Relaxed structures: R3m GeTe(11-20) on Cmcm Sr3Sn2O7(100)

4 cells of GeTe(11-20) on 3 of Sr3Sn2O7(100), with [2-201] along [010]; the film is strained by +0.5% and −4.8% in the plane and +0.0% along its normal. The learned potential PET-MAD placed the film on the substrate, for up to three pairs of terminations. DFT then relaxed up to 6 Å on each side of the interface, with the rest of the substrate held and the rest of the film rigid, and the same atoms of each slab alone.

The interface (44 Ge, 84 O, 24 Sn, 36 Sr and 44 Te atoms), relaxed in r2SCAN+rVV10:
232
Lattice="0 5.7909 0 -17.1273 0 0 0 0 56" pbc="T T F"
O -15.689 1.78 6.884
O -9.98 1.78 6.884
O -4.271 1.78 6.884
O -12.857 4.007 6.884
O -7.148 4.007 6.884
O -1.439 4.007 6.884
Sr -12.856 1.554 7.105
Sr -7.147 1.554 7.105
Sr -1.438 1.554 7.105
Sr -15.697 4.234 7.106
Sr -9.988 4.234 7.106
Sr -4.279 4.234 7.106
O -11.426 0.005 8.628
O -5.717 0.005 8.628
O -0.008 0.005 8.628
O -14.282 5.782 8.642
O -8.573 5.782 8.642
O -2.864 5.782 8.642
Sn -15.701 1.437 8.883
Sn -9.992 1.437 8.883
Sn -4.283 1.437 8.883
Sn -12.845 4.35 8.883
Sn -7.136 4.35 8.883
Sn -1.427 4.35 8.883
O -17.122 2.9 9.193
O -14.267 2.887 9.201
O -11.413 2.9 9.193
O -8.558 2.887 9.201
O -5.704 2.9 9.193
O -2.849 2.887 9.201
O -15.706 1.052 10.902
O -9.997 1.052 10.902
O -4.288 1.052 10.902
Sr -12.846 1.466 10.913
Sr -7.137 1.466 10.913
Sr -1.428 1.466 10.913
Sr -15.696 4.325 10.912
Sr -9.987 4.325 10.912
Sr -4.278 4.325 10.912
O -12.845 4.738 10.902
O -7.136 4.738 10.902
O -1.427 4.738 10.902
O -14.273 2.896 12.623
O -11.418 2.896 12.623
O -8.564 2.896 12.623
O -5.709 2.896 12.623
O -2.854 2.896 12.623
O 0 2.896 12.623
Sn -15.7 1.442 12.919
Sn -9.991 1.442 12.919
Sn -4.282 1.442 12.919
Sn -12.845 4.349 12.919
Sn -7.136 4.349 12.919
Sn -1.427 4.349 12.919
O -14.273 0 13.161
O -11.418 0 13.161
O -8.564 0 13.161
O -5.709 0 13.161
O -2.854 0 13.161
O 0 0 13.161
Sr -12.845 1.51 14.734
Sr -7.136 1.51 14.734
Sr -1.427 1.51 14.734
Sr -15.7 4.281 14.734
Sr -9.991 4.281 14.734
Sr -4.282 4.281 14.734
O -15.7 1.758 14.945
O -9.991 1.758 14.945
O -4.282 1.758 14.945
O -12.845 4.033 14.945
O -7.136 4.033 14.945
O -1.427 4.033 14.945
O -12.845 1.137 17.117
O -7.136 1.137 17.117
O -1.427 1.137 17.117
O -15.7 4.654 17.117
O -9.991 4.654 17.117
O -4.282 4.654 17.117
Sr -15.7 1.386 17.328
Sr -9.991 1.386 17.328
Sr -4.282 1.386 17.328
Sr -12.845 4.405 17.328
Sr -7.136 4.405 17.328
Sr -1.427 4.405 17.328
O -14.273 2.896 18.901
O -11.418 2.896 18.901
O -8.564 2.896 18.901
O -5.709 2.896 18.901
O -2.854 2.896 18.901
O 0 2.896 18.901
Sn -12.845 1.453 19.143
Sn -7.136 1.453 19.143
Sn -1.427 1.453 19.143
Sn -15.7 4.338 19.143
Sn -9.991 4.338 19.143
Sn -4.282 4.338 19.143
O -14.273 0 19.439
O -11.418 0 19.439
O -8.564 0 19.439
O -5.709 0 19.439
O -2.854 0 19.439
O 0 0 19.439
Sr -9.91 1.438 21.165
Sr -4.232 1.429 21.152
Sr -15.641 1.451 21.16
O -12.945 1.835 21.164
O -7.09 1.827 21.168
O -1.55 1.826 21.157
O -15.655 3.964 21.168
O -10.115 3.964 21.157
O -4.381 3.955 21.164
Sr -7.076 4.339 21.161
Sr -12.796 4.361 21.152
Sr -1.346 4.352 21.165
O -16.981 0.166 22.796
O -8.419 5.626 22.796
O -11.247 0.255 22.933
O -2.68 5.531 22.934
O -5.471 0.209 22.999
O -14.035 5.58 22.999
Sn -7.155 1.44 23.18
Sn -1.473 1.437 23.167
Sn -12.869 1.472 23.172
Sn -4.303 4.317 23.172
Sn -15.719 4.351 23.181
Sn -10.036 4.352 23.166
O -8.781 2.711 23.315
O -0.219 3.08 23.319
O -3.128 2.661 23.442
O -11.688 3.122 23.443
O -14.498 2.664 23.533
O -5.934 3.127 23.534
Sr -9.928 1.341 25.04
Sr -1.36 4.449 25.048
O -7.222 1.069 25.141
O -1.33 1.103 25.13
Sr -4.501 1.458 25.123
Sr -13.057 4.329 25.123
O -15.791 4.722 25.143
O -9.895 4.686 25.129
Sr -16.004 1.397 25.159
Sr -7.442 4.393 25.161
O -12.731 1.157 25.302
O -4.161 4.63 25.303
Ge -12.758 1.188 27.142
Ge -4.167 4.576 27.141
Te -14.592 2.973 27.948
Te -10.521 2.774 28.046
Te -6.035 2.824 27.951
Te -1.939 2.962 28.05
Ge -2.173 0.201 28.372
Ge -10.738 5.655 28.391
Te -8.348 5.718 30.148
Te -16.918 5.788 30.149
Ge -12.88 2.918 30.205
Ge -4.321 2.931 30.207
Te -4.037 0.052 30.327
Ge -8.548 2.82 30.298
Ge -0.001 3.083 30.287
Te -12.608 5.723 30.342
Ge -10.615 0.002 32.271
Ge -6.544 0.012 32.33
Ge -15.095 0.116 32.326
Ge -2.047 0.095 32.265
Te -14.83 2.873 32.266
Te -10.466 2.862 32.317
Te -6.263 2.874 32.263
Te -1.915 2.919 32.324
Te -16.931 0.005 34.405
Te -12.649 0.005 34.405
Te -8.367 0.005 34.405
Te -4.086 0.005 34.405
Ge -12.869 3.018 34.406
Ge -8.587 3.018 34.406
Ge -4.305 3.018 34.406
Ge -0.023 3.018 34.406
Ge -15.01 0.122 36.495
Ge -10.728 0.122 36.495
Ge -6.446 0.122 36.495
Ge -2.164 0.122 36.495
Te -14.79 2.901 36.494
Te -10.508 2.901 36.494
Te -6.227 2.901 36.494
Te -1.945 2.901 36.494
Te -16.931 0.005 38.583
Te -12.649 0.005 38.583
Te -8.367 0.005 38.583
Te -4.086 0.005 38.583
Ge -12.869 3.018 38.584
Ge -8.587 3.018 38.584
Ge -4.305 3.018 38.584
Ge -0.023 3.018 38.584
Ge -15.01 0.122 40.673
Ge -10.728 0.122 40.673
Ge -6.446 0.122 40.673
Ge -2.164 0.122 40.673
Te -14.79 2.901 40.672
Te -10.508 2.901 40.672
Te -6.227 2.901 40.672
Te -1.945 2.901 40.672
Te -16.931 0.005 42.761
Te -12.649 0.005 42.761
Te -8.367 0.005 42.761
Te -4.086 0.005 42.761
Ge -12.869 3.018 42.763
Ge -8.587 3.018 42.763
Ge -4.305 3.018 42.763
Ge -0.023 3.018 42.763
Ge -14.928 0.193 44.704
Ge -10.647 0.193 44.704
Ge -6.365 0.193 44.704
Ge -2.083 0.193 44.704
Te -14.772 2.907 44.831
Te -10.49 2.907 44.831
Te -6.208 2.907 44.831
Te -1.926 2.907 44.831
Te -16.886 5.785 46.905
Te -12.604 5.785 46.905
Te -8.322 5.785 46.905
Te -4.041 5.785 46.905
Ge -16.981 2.971 47.209
Ge -12.699 2.971 47.209
Ge -8.417 2.971 47.209
Ge -4.135 2.971 47.209
Ge -14.782 0.185 48.716
Ge -10.5 0.185 48.716
Ge -6.219 0.185 48.716
Ge -1.937 0.185 48.716
Te -14.766 2.868 49.094
Te -10.484 2.868 49.094
Te -6.202 2.868 49.094
Te -1.92 2.868 49.094

The strained slab of R3m GeTe(11-20) alone (44 Ge and 44 Te atoms), relaxed in r2SCAN+rVV10:
88
Lattice="0 5.7909 0 -17.1273 0 0 0 0 34.56" pbc="T T F"
Te -14.697 2.787 6.788
Te -10.415 2.788 6.787
Te -6.133 2.788 6.787
Te -1.852 2.787 6.788
Ge -14.689 0.142 7.117
Ge -10.408 0.143 7.118
Ge -6.125 0.143 7.118
Ge -1.844 0.141 7.118
Ge -16.921 2.913 8.675
Ge -12.639 2.913 8.675
Ge -8.357 2.913 8.674
Ge -4.075 2.913 8.674
Te -16.802 5.714 8.934
Te -12.521 5.714 8.934
Te -8.239 5.714 8.934
Te -3.957 5.714 8.934
Te -14.701 2.845 11.015
Te -10.419 2.844 11.015
Te -6.138 2.843 11.015
Te -1.855 2.843 11.015
Ge -14.865 0.143 11.155
Ge -10.583 0.142 11.155
Ge -6.301 0.141 11.155
Ge -2.019 0.141 11.155
Ge -17.087 2.957 13.103
Ge -12.805 2.957 13.103
Ge -8.523 2.957 13.103
Ge -4.242 2.957 13.103
Te -16.868 5.735 13.102
Te -12.586 5.735 13.102
Te -8.304 5.735 13.102
Te -4.022 5.735 13.102
Ge -14.946 0.062 15.192
Ge -10.664 0.062 15.192
Ge -6.383 0.062 15.192
Ge -2.101 0.062 15.192
Te -14.727 2.84 15.191
Te -10.445 2.84 15.191
Te -6.163 2.84 15.191
Te -1.881 2.84 15.191
Ge -17.087 2.957 17.281
Ge -12.805 2.957 17.281
Ge -8.523 2.957 17.281
Ge -4.242 2.957 17.281
Te -16.868 5.735 17.28
Te -12.586 5.735 17.28
Te -8.304 5.735 17.28
Te -4.022 5.735 17.28
Ge -14.946 0.062 19.371
Ge -10.664 0.062 19.371
Ge -6.383 0.062 19.371
Ge -2.101 0.062 19.371
Te -14.727 2.84 19.369
Te -10.445 2.84 19.369
Te -6.163 2.84 19.369
Te -1.881 2.84 19.369
Ge -17.087 2.957 21.46
Ge -12.805 2.957 21.46
Ge -8.523 2.957 21.46
Ge -4.242 2.957 21.46
Te -16.868 5.735 21.459
Te -12.586 5.735 21.459
Te -8.304 5.735 21.459
Te -4.022 5.735 21.459
Ge -14.865 0.132 23.401
Ge -10.583 0.132 23.401
Ge -6.301 0.132 23.401
Ge -2.02 0.132 23.401
Te -14.708 2.846 23.528
Te -10.427 2.846 23.528
Te -6.145 2.846 23.528
Te -1.863 2.846 23.528
Te -16.823 5.724 25.602
Te -12.541 5.724 25.602
Te -8.259 5.724 25.602
Te -3.977 5.724 25.602
Ge -16.917 2.91 25.906
Ge -12.636 2.91 25.906
Ge -8.354 2.91 25.906
Ge -4.072 2.91 25.906
Ge -14.719 0.124 27.413
Ge -10.437 0.124 27.413
Ge -6.155 0.124 27.413
Ge -1.873 0.124 27.413
Te -14.702 2.808 27.791
Te -10.42 2.808 27.791
Te -6.139 2.808 27.791
Te -1.857 2.808 27.791
